Relaxed point defects in V2SiS4 (Pnma)

Each is one defect in a periodic cell, named by the atoms that it adds and removes. Nearby atoms may have rearranged, and its site needn't be the most stable one. Unless it was free, the lattice is the bulk crystal's, which may come from another functional.

One V vacancy (S64Si16V31, net moment 3.4 μB), relaxed in r2SCAN+rVV10:
111
Lattice="0 7.0797 -11.6759 0 0 -23.3518 -12.3576 -14.1594 11.6759" pbc="T T T"
S -0.886 5.324 -30.709
V -3.272 1.758 -29.203
S -2.053 3.453 -27.743
Si -1.098 1.788 -26.784
V -6.151 -0.072 -26.269
S -0.882 5.321 -24.851
S -4.128 -0.136 -24.774
S -7.065 -1.812 -24.748
S -1.135 1.815 -24.658
Si -5.111 -1.817 -23.87
V -3.265 1.758 -23.359
V -0.045 0.055 -23.316
S -8.204 -3.635 -21.917
S -2.081 0.107 -21.852
S -2.058 3.453 -21.905
S -5.067 -1.847 -21.743
Si -1.049 1.787 -20.977
V -6.235 -3.609 -20.418
V -2.937 -1.784 -20.444
V -6.153 -0.07 -20.42
S -7.355 -5.362 -19.113
S -4.159 -3.477 -18.986
S -0.892 5.352 -19.027
S -10.306 -7.187 -18.935
S -7.069 -1.816 -18.892
S -4.123 -0.131 -18.936
S -1.12 1.818 -18.838
Si -5.109 -1.807 -18.029
V -12.338 -10.58 -17.5
V -0.022 0.034 -17.525
V -3.248 1.759 -17.531
Si -7.241 -5.354 -17.03
S -11.255 -8.812 -16.167
S -5.297 -5.362 -16.094
S -8.228 -3.679 -16.088
S -2.034 3.454 -16.074
S -8.208 -7.013 -16.038
S -2.056 0.104 -16.023
S -5.066 -1.836 -15.902
Si -1.077 1.786 -15.121
V -9.426 -5.323 -14.579
V -6.217 -3.612 -14.588
V -2.934 -1.777 -14.599
V -6.161 -0.06 -14.575
Si -11.278 -8.843 -14.044
S -7.305 -5.385 -13.263
S -0.883 5.339 -13.181
S -10.305 -10.523 -13.132
S -10.322 -7.171 -13.101
S -4.155 -3.469 -13.138
S -7.07 -1.834 -13.07
S -4.133 -0.127 -13.091
S -1.125 1.812 -12.991
Si -5.118 -1.803 -12.181
V -0.032 0.038 -11.66
V -3.268 1.76 -11.68
V -12.333 -10.594 -11.633
V -9.099 -8.876 -11.634
Si -7.276 -5.356 -11.138
S -11.245 -8.802 -10.329
S -5.314 -5.356 -10.274
S -8.224 -7.021 -10.174
S -8.252 -3.672 -10.231
S -2.068 0.107 -10.183
S -2.044 3.454 -10.236
S -11.475 -12.368 -10.12
S -5.08 -1.818 -10.05
Si -1.092 1.788 -9.275
V -2.93 -1.783 -8.771
V -9.441 -5.325 -8.715
V -6.226 -3.611 -8.745
Si -11.259 -8.852 -8.183
S -7.306 -5.382 -7.418
S -10.297 -10.501 -7.326
S -4.15 -3.475 -7.315
S -4.169 -0.118 -7.29
S -10.339 -7.14 -7.25
S -7.079 -1.817 -7.225
S -1.139 1.818 -7.15
Si -5.115 -1.811 -6.366
V -12.316 -10.56 -5.849
V -9.135 -8.861 -5.807
V -0.047 0.053 -5.825
Si -7.274 -5.355 -5.293
S -11.253 -8.792 -4.494
S -5.307 -5.362 -4.436
S -8.249 -3.672 -4.39
S -11.477 -12.364 -4.319
S -8.225 -7.021 -4.335
S -2.075 0.107 -4.341
S -5.065 -1.842 -4.241
V -9.431 -5.322 -2.874
V -6.224 -3.615 -2.909
V -2.932 -1.788 -2.931
Si -11.28 -8.82 -2.372
S -7.307 -5.38 -1.578
S -10.291 -10.502 -1.476
S -4.153 -3.482 -1.477
S -10.328 -7.157 -1.404
V -12.328 -10.576 0.012
V -9.111 -8.843 0.05
Si -7.313 -5.327 0.563
S -11.245 -8.81 1.347
S -8.122 -7.107 1.423
S -5.324 -5.354 1.42
S -11.487 -12.367 1.538
V -6.244 -7.11 2.925
Si -11.252 -8.812 3.496
S -10.316 -10.543 4.373
V -9.139 -8.868 5.868
S -11.492 -12.364 7.388
